Relaxed structures: Ia-3 Sc2O3(110) on Fm-3m Na2Se(110)

1 cell of Sc2O3(110) on 2 of Na2Se(110), with [1-11] along [1-1-2]; the film is strained by −3.2% and −3.2% in the plane and +2.9% along its normal. The learned potential PET-MAD placed the film on the substrate, for up to three pairs of terminations. DFT then relaxed up to 6 Å on each side of the interface, with the rest of the substrate held and the rest of the film rigid, and the same atoms of each slab alone.

The interface (32 Na, 72 O, 48 Sc and 16 Se atoms), relaxed in r2SCAN+rVV10:
168
Lattice="4.7628 6.7356 0 -4.7628 6.7356 0 0 0 51.84" pbc="T T F"
Na 0.004 1.824 6.513
Se -2.377 3.365 6.52
Na 0.005 4.904 6.52
Na 0.004 8.56 6.513
Se -2.377 10.101 6.52
Na 0.005 11.64 6.52
Se -0.001 0.001 8.759
Na -2.384 5.037 8.845
Na 2.379 5.037 8.845
Se -0.001 6.736 8.759
Na -2.382 8.433 8.848
Na 2.381 8.433 8.848
Na 0 1.684 11.21
Se -2.381 3.368 11.21
Se 2.381 3.368 11.21
Na 0 5.052 11.21
Na 0 8.419 11.21
Na 0 11.787 11.21
Se 0 0 13.591
Na -2.381 5.052 13.591
Na 2.381 5.052 13.591
Se 0 6.736 13.591
Na -2.381 8.419 13.591
Na 2.381 8.419 13.591
Na 0 1.684 15.973
Se -2.381 3.368 15.973
Se 2.381 3.368 15.973
Na 0 5.052 15.973
Na 0 8.419 15.973
Na 0 11.787 15.973
Se 0 0 18.354
Na -2.381 5.052 18.354
Na 2.381 5.052 18.354
Se 0 6.736 18.354
Na -2.381 8.419 18.354
Na 2.381 8.419 18.354
Na -0.055 4.964 20.643
Na -0.033 1.733 20.685
Na 0.026 8.475 20.654
Na 0.069 11.777 20.701
Se -2.362 10.129 20.788
Se 2.371 10.092 20.856
Se -0.01 6.676 22.779
Se -4.695 6.795 22.876
Na 2.432 5.264 23.048
Na -2.41 8.37 23.108
Na 2.284 8.398 23.4
Na -2.57 5.12 23.559
O -1.162 1.692 25.309
O 2.958 5.156 25.283
Sc -0.348 7.15 25.314
O 0.877 8.804 25.374
O -1.26 5.329 25.535
O -1.792 8.523 25.478
Sc 4.489 6.587 25.6
Sc -0.572 10.235 25.591
O 0.852 11.609 25.627
Sc -0.537 3.498 25.684
O 0.947 3.553 26.915
Sc 2.129 8.328 26.898
O 0.734 6.698 26.998
O -3.531 7.031 27.11
Sc -2.638 5.206 27.153
Sc 2.177 5.198 27.199
O -1.67 3.35 27.334
O 3.414 6.786 27.483
Sc -2.574 8.74 27.473
O -1.193 10.362 27.497
Sc -0.207 3.744 28.787
O 1.323 8.633 28.849
O 0.829 11.688 28.836
O -1.352 5.5 28.892
Sc -4.671 6.858 28.974
Sc 0.155 6.863 29.01
O 0.833 2.036 29.146
O 1.318 5.092 29.148
O -1.352 8.232 29.103
Sc -0.203 10 29.282
O 3.406 6.92 30.445
O -1.177 3.354 30.537
Sc -2.56 4.962 30.512
O -1.677 10.383 30.709
O -3.515 6.712 30.845
Sc -2.595 8.547 30.777
Sc 2.167 8.549 30.777
Sc 2.132 5.399 31.041
O 0.748 7.005 31.018
O 0.927 10.174 31.11
Sc -0.211 0.351 32.298
O -1.741 5.263 32.428
O -1.262 8.322 32.411
O 0.921 2.123 32.452
Sc -0.582 3.496 32.569
Sc -0.527 10.234 32.569
O 0.925 4.869 32.683
O 3.497 5.411 32.726
O 3.026 8.458 32.709
Sc -0.213 6.641 32.836
O 0.925 10.289 34.028
O -4.007 6.721 34.114
Sc -2.629 8.329 34.092
O 1.244 7.02 34.289
Sc -2.595 5.179 34.358
Sc 2.168 5.182 34.358
O -1.673 10.076 34.429
O -1.183 3.641 34.602
Sc 2.202 8.767 34.623
O -1.353 6.803 34.689
Sc -0.217 10.454 35.881
O 1.31 1.902 36.008
O 0.837 4.949 35.992
O 3.41 5.49 36.033
Sc -4.606 6.864 36.147
Sc 0.1 6.862 36.148
O -3.451 5.096 36.288
O 3.415 8.238 36.264
O 0.833 8.774 36.307
Sc -0.218 3.273 36.418
O -1.356 6.92 37.607
Sc 2.203 4.962 37.675
O -1.177 10.09 37.699
O -1.677 3.648 37.871
Sc -2.596 8.549 37.94
Sc 2.167 8.547 37.94
O 1.247 6.712 38.008
Sc -2.631 5.399 38.203
O -4.014 7.005 38.181
O 0.927 3.439 38.272
Sc -0.211 7.087 39.461
O 3.021 5.263 39.59
O 3.501 8.322 39.573
O 0.921 8.858 39.614
Sc -0.527 3.499 39.731
Sc -0.582 10.232 39.731
O 0.925 11.605 39.846
O -1.265 5.411 39.888
O -1.737 8.458 39.872
Sc 4.55 6.641 39.998
O 0.926 3.54 41.169
Sc 2.126 8.324 41.239
O 0.751 6.725 41.264
O -3.519 7.015 41.447
Sc -2.606 5.184 41.492
Sc 2.172 5.178 41.482
O -1.688 3.34 41.567
Sc -2.56 8.779 41.734
O -1.182 10.381 41.77
O 3.415 6.804 41.855
Sc -0.269 3.719 43.026
O -1.351 5.497 43.121
O 1.278 8.645 43.136
O 0.818 11.683 43.167
Sc 0.131 6.871 43.308
O 0.814 2.024 43.427
O 1.314 5.086 43.382
Sc -4.669 6.839 43.355
O -1.364 8.282 43.424
Sc -0.26 10.046 43.729
Sc -2.599 4.901 44.746
O -1.2 3.351 44.783
O 3.429 6.893 44.772
Sc -2.659 8.549 44.903
Sc 2.158 8.582 44.946
Sc 2.151 5.48 45.13
O -3.232 6.721 45.193
O -1.829 10.357 45.181
O 0.793 6.95 45.272
O 0.975 10.142 45.353

The strained slab of Ia-3 Sc2O3(110) alone (72 O and 48 Sc atoms), relaxed in r2SCAN+rVV10:
120
Lattice="4.7628 6.7356 0 -4.7628 6.7356 0 0 0 33.6" pbc="T T F"
O -1.046 1.603 6.747
O 2.974 5.192 6.826
O 0.858 8.773 6.824
O -1.172 5.34 6.917
Sc -0.356 7.17 6.868
Sc -0.552 3.465 7.086
O -1.758 8.479 7.117
Sc -0.596 10.251 7.066
O 0.831 11.615 7.167
Sc 4.458 6.572 7.276
Sc 2.116 8.333 8.341
O 0.914 3.547 8.379
O 0.704 6.72 8.504
Sc -2.609 5.214 8.603
O -1.683 3.349 8.745
Sc 2.142 5.178 8.688
O -3.532 7.023 8.666
O 3.383 6.792 9.022
Sc -2.582 8.757 8.999
O -1.214 10.384 9.005
Sc -0.23 3.737 10.252
O 1.331 8.638 10.326
O 0.849 11.682 10.324
O -1.351 5.492 10.368
Sc -4.658 6.849 10.495
Sc 0.152 6.867 10.515
O 1.297 5.081 10.644
O -1.349 8.233 10.615
O 0.819 2.045 10.659
Sc -0.197 10.008 10.767
O 3.407 6.924 11.937
O -1.177 3.358 12.03
Sc -2.56 4.965 12.005
O -1.676 10.387 12.202
O -3.515 6.715 12.338
Sc -2.595 8.55 12.27
Sc 2.168 8.552 12.27
Sc 2.133 5.402 12.534
O 0.749 7.008 12.511
O 0.928 10.178 12.603
Sc -0.21 0.354 13.791
O 0.922 2.126 13.944
O -1.741 5.267 13.92
O -1.261 8.325 13.903
Sc -0.582 3.5 14.061
Sc -0.527 10.238 14.062
O 0.926 4.873 14.176
O 3.498 5.414 14.219
O 3.026 8.461 14.202
Sc -0.212 6.645 14.329
O 0.926 10.293 15.52
O -4.007 6.724 15.607
Sc -2.628 8.332 15.585
O 1.244 7.024 15.782
Sc -2.594 5.183 15.851
Sc 2.168 5.185 15.851
O -1.673 10.079 15.922
O -1.183 3.644 16.094
Sc 2.202 8.77 16.116
O -1.352 6.807 16.182
Sc -0.217 10.458 17.374
O 1.311 1.906 17.501
O 0.837 4.952 17.484
O 3.41 5.494 17.526
Sc -4.605 6.867 17.64
Sc 0.101 6.866 17.641
O -3.451 5.1 17.781
O 3.415 8.242 17.756
O 0.834 8.778 17.8
Sc -0.217 3.277 17.911
O -1.356 6.924 19.1
Sc 2.203 4.965 19.167
O -1.177 10.093 19.192
O -1.676 3.651 19.364
Sc -2.595 8.552 19.433
Sc 2.168 8.55 19.432
O 1.248 6.715 19.5
Sc -2.63 5.402 19.696
O -4.014 7.008 19.673
O 0.928 3.442 19.765
Sc -0.21 7.09 20.953
O 3.022 5.267 21.083
O 3.502 8.325 21.066
O 0.922 8.862 21.107
Sc -0.527 3.502 21.224
Sc -0.582 10.235 21.224
O 0.926 11.608 21.339
O -1.265 5.414 21.381
O -1.737 8.461 21.364
Sc 4.551 6.645 21.491
O 0.926 3.544 22.662
Sc 2.127 8.327 22.732
O 0.752 6.729 22.756
O -3.518 7.018 22.94
Sc -2.606 5.188 22.985
Sc 2.173 5.181 22.974
O -1.687 3.343 23.06
Sc -2.56 8.783 23.227
O 3.415 6.808 23.347
O -1.181 10.384 23.263
Sc -0.269 3.723 24.519
O -1.35 5.501 24.614
O 1.278 8.648 24.629
O 0.818 11.686 24.66
Sc -4.669 6.843 24.848
Sc 0.132 6.874 24.8
O 0.814 2.027 24.92
O 1.314 5.089 24.874
O -1.364 8.285 24.916
Sc -0.26 10.05 25.221
Sc -2.598 4.905 26.239
O -1.2 3.354 26.276
O 3.43 6.896 26.265
Sc -2.658 8.553 26.396
Sc 2.159 8.586 26.439
Sc 2.152 5.484 26.622
O -3.231 6.725 26.686
O -1.829 10.361 26.674
O 0.794 6.954 26.764
O 0.975 10.146 26.846

The interface (32 Na, 72 O, 48 Sc and 16 Se atoms), relaxed in r2SCAN+rVV10:
168
Lattice="4.7628 6.7356 0 -4.7628 6.7356 0 0 0 51.84" pbc="T T F"
Na 0.004 1.824 6.543
Na 0.004 8.56 6.543
Se -2.377 3.365 6.55
Na 0.005 4.904 6.55
Se -2.377 10.101 6.55
Na 0.005 11.64 6.55
Se -0.001 0.001 8.79
Se -0.001 6.736 8.79
Na -2.384 5.037 8.875
Na 2.379 5.037 8.875
Na -2.382 8.433 8.879
Na 2.381 8.433 8.879
Na 0 1.684 11.24
Se -2.381 3.368 11.24
Se 2.381 3.368 11.24
Na 0 5.052 11.24
Na 0 8.419 11.24
Na 0 11.787 11.24
Se 0 0 13.622
Na -2.381 5.052 13.622
Na 2.381 5.052 13.622
Se 0 6.736 13.622
Na -2.381 8.419 13.622
Na 2.381 8.419 13.622
Na 0 1.684 16.003
Se -2.381 3.368 16.003
Se 2.381 3.368 16.003
Na 0 5.052 16.003
Na 0 8.419 16.003
Na 0 11.787 16.003
Se 0 0 18.384
Na -2.381 5.052 18.384
Na 2.381 5.052 18.384
Se 0 6.736 18.384
Na -2.381 8.419 18.384
Na 2.381 8.419 18.384
Na -0.059 8.526 20.647
Na 0.06 1.687 20.747
Na 0.013 5.035 20.708
Na 0.006 11.707 20.689
Se -2.351 3.334 20.851
Se 2.353 3.396 20.859
Se -0.15 6.879 22.793
Se 0.051 13.332 22.906
Na 2.352 8.188 23.12
Na -2.228 5.086 23.246
Na 2.434 5.043 23.35
Na -2.563 8.387 23.571
O 1.256 4.998 25.235
O 1.542 8.334 25.274
Sc 0.024 6.603 25.436
O 0.759 1.783 25.455
Sc 0.082 9.727 25.459
O -0.814 11.511 25.505
Sc 0.064 13.378 25.594
O -1.397 5.068 25.681
O -1.206 8.316 25.79
Sc 0.041 3.552 25.91
Sc 2.44 5.176 26.931
O -3.374 6.425 27.103
O 3.572 6.933 27.148
Sc -2.654 8.345 27.235
O 0.9 10.105 27.207
Sc 2.073 8.319 27.269
O 0.898 6.583 27.386
O -1.212 2.976 27.472
O 1.384 3.522 27.472
Sc -2.302 4.75 27.539
O -1.203 8.4 28.723
O 3.394 4.821 28.821
Sc 0.009 13.155 28.821
O -0.866 5.127 28.995
O 0.966 1.437 29.125
Sc 0.045 3.276 29.101
Sc 0.044 10.018 29.104
Sc 0.084 6.877 29.314
O 1.457 8.476 29.32
O -3.47 4.922 29.393
Sc -2.341 8.557 30.583
O -1.288 3.052 30.693
O 1.286 3.593 30.735
O 3.949 6.74 30.71
Sc -2.024 4.965 30.85
Sc 2.795 4.966 30.849
O 1.291 6.341 30.965
O -1.291 6.877 31.009
O -0.813 9.935 30.99
Sc 2.421 8.111 31.12
O -3.481 5.023 32.309
Sc 0.078 3.064 32.377
O -3.302 8.192 32.401
Sc 0.043 6.649 32.641
O 0.962 8.486 32.573
Sc 0.043 13.387 32.642
O -0.877 4.814 32.709
O 3.387 5.107 32.882
Sc 0.008 10.237 32.905
O 3.566 8.277 32.974
Sc -2.335 5.189 34.162
O 0.897 3.366 34.292
O 1.377 6.425 34.275
O -1.203 6.961 34.316
Sc -2.707 8.334 34.433
Sc 2.111 8.337 34.433
O -1.199 9.707 34.548
O -3.862 6.56 34.573
O 1.373 10.249 34.59
Sc 2.426 4.744 34.7
O 3.563 8.392 35.892
O -1.369 4.823 35.979
Sc 0.01 6.431 35.957
Sc 0.044 3.282 36.222
Sc 0.043 10.02 36.222
O -0.881 11.858 36.153
O 0.965 8.178 36.294
Sc 0.077 0.134 36.488
O -3.308 8.479 36.466
O 1.286 4.906 36.553
Sc 2.421 8.557 37.745
O -0.814 6.74 37.872
O -1.288 9.787 37.856
O 1.286 10.328 37.897
Sc -1.967 4.966 38.012
Sc 2.739 4.965 38.012
O -3.472 6.341 38.128
O -0.813 3.199 38.153
O 3.472 6.877 38.171
Sc -2.342 8.111 38.282
O 1.282 5.023 39.471
Sc 0.078 9.8 39.539
O 1.461 8.192 39.563
O 0.962 1.75 39.736
Sc 0.043 6.651 39.804
Sc 0.043 13.385 39.804
O -0.877 11.55 39.872
O -1.376 5.107 40.045
Sc 0.008 3.501 40.068
O -1.197 8.277 40.136
Sc 2.406 5.193 41.3
O -3.375 6.424 41.414
O 0.917 10.118 41.427
O 3.559 6.967 41.453
Sc 2.06 8.336 41.552
Sc -2.656 8.351 41.575
O -1.201 2.977 41.705
O 1.362 3.518 41.744
O 0.884 6.566 41.746
Sc -2.325 4.734 41.816
O -1.169 8.4 43.046
O -1.34 11.558 43.062
Sc 0.025 13.186 43.071
O -0.87 5.119 43.324
O 0.983 1.443 43.406
Sc 0.07 10.023 43.38
Sc 0.061 3.256 43.463
O 1.511 8.483 43.567
O -3.47 4.924 43.69
Sc 0.096 6.866 43.733
Sc -2.242 8.631 44.796
O 1.376 3.581 44.911
Sc -2.007 4.999 44.987
Sc 2.797 4.954 44.99
O 3.978 6.718 44.955
O -1.373 3.127 45.158
O 1.359 6.429 45.244
Sc 2.576 8.034 45.196
O -0.765 10.008 45.236
O -1.505 6.858 45.324

The strained slab of Ia-3 Sc2O3(110) alone (72 O and 48 Sc atoms), relaxed in r2SCAN+rVV10:
120
Lattice="4.7628 6.7356 0 -4.7628 6.7356 0 0 0 33.6" pbc="T T F"
O 1.238 5.067 6.74
O 1.415 8.247 6.821
O 0.662 1.746 6.899
O -0.719 11.576 6.925
Sc 0.062 9.721 6.966
Sc 0.052 6.623 7.143
Sc -4.659 6.652 7.197
Sc 0.044 3.568 7.349
O -1.351 5.125 7.327
O -1.216 8.316 7.345
Sc 2.468 5.157 8.368
O -3.372 6.439 8.673
O 3.574 6.919 8.674
O 0.894 10.106 8.719
Sc 2.078 8.331 8.786
Sc -2.649 8.358 8.755
O 1.39 3.519 8.929
O -1.202 2.967 8.978
O 0.931 6.559 8.96
Sc -2.289 4.74 9.076
O 3.392 4.815 10.333
O -1.206 8.396 10.251
Sc 0.005 13.153 10.361
O -0.861 5.127 10.534
Sc 0.054 3.283 10.605
Sc 0.04 10.021 10.62
O 0.962 1.449 10.655
O 1.462 8.478 10.84
O -3.477 4.92 10.932
Sc 0.086 6.878 10.86
Sc -2.34 8.559 12.107
O -1.286 3.054 12.217
O 3.95 6.742 12.234
O 1.287 3.595 12.259
Sc -2.023 4.967 12.374
Sc 2.797 4.968 12.373
O 1.292 6.343 12.489
O -1.29 6.879 12.533
O -0.811 9.937 12.514
Sc 2.422 8.113 12.644
O -3.479 5.025 13.833
Sc 0.08 3.066 13.9
O -3.3 8.194 13.925
O 0.963 8.488 14.097
O -0.876 4.817 14.233
Sc 0.045 6.651 14.165
Sc 0.044 13.389 14.166
O 3.388 5.11 14.406
Sc 0.009 10.239 14.429
O 3.567 8.279 14.498
Sc -2.334 5.191 15.686
O 0.898 3.368 15.816
O 1.378 6.427 15.799
O -1.202 6.963 15.84
Sc -2.705 8.336 15.957
Sc 2.113 8.339 15.957
O -3.86 6.562 16.097
O -1.198 9.71 16.072
O 1.374 10.251 16.114
Sc 2.427 4.746 16.224
O 3.565 8.394 17.416
O -1.367 4.825 17.503
Sc 0.011 6.434 17.481
Sc 0.045 3.284 17.746
Sc 0.045 10.022 17.746
O -0.879 11.861 17.677
O 0.966 8.181 17.817
Sc 0.079 0.136 18.012
O -3.306 8.481 17.99
O 1.287 4.908 18.077
Sc 2.423 8.559 19.269
O -0.812 6.742 19.396
O -1.286 9.789 19.38
O 1.287 10.33 19.421
Sc -1.966 4.968 19.536
Sc 2.74 4.967 19.536
O -0.812 3.201 19.677
O -3.471 6.343 19.652
O 3.473 6.879 19.695
Sc -2.341 8.113 19.806
O 1.283 5.025 20.995
O 1.463 8.194 21.087
Sc 0.08 9.802 21.063
O 0.963 1.752 21.26
Sc 0.044 6.653 21.328
Sc 0.045 13.387 21.328
O -0.876 11.552 21.396
Sc 0.009 3.503 21.592
O -1.375 5.11 21.569
O -1.196 8.279 21.66
Sc 2.407 5.195 22.824
O -3.374 6.426 22.939
O 3.561 6.969 22.977
O 0.919 10.121 22.951
Sc 2.062 8.338 23.076
Sc -2.655 8.353 23.099
O -1.199 2.979 23.229
O 1.364 3.52 23.268
Sc -2.323 4.736 23.34
O 0.886 6.568 23.27
O -1.167 8.402 24.57
O -1.338 11.56 24.586
Sc 0.027 13.188 24.595
O -0.869 5.121 24.848
O 0.985 1.445 24.93
Sc 0.071 10.025 24.904
Sc 0.062 3.258 24.987
O 1.512 8.485 25.091
O -3.469 4.926 25.214
Sc 0.097 6.868 25.257
Sc -2.241 8.633 26.32
O 1.378 3.583 26.436
Sc -2.005 5.001 26.512
Sc 2.798 4.956 26.514
O 3.979 6.72 26.479
O -1.371 3.129 26.682
Sc 2.578 8.037 26.72
O 1.36 6.431 26.768
O -1.504 6.86 26.848
O -0.764 10.01 26.76
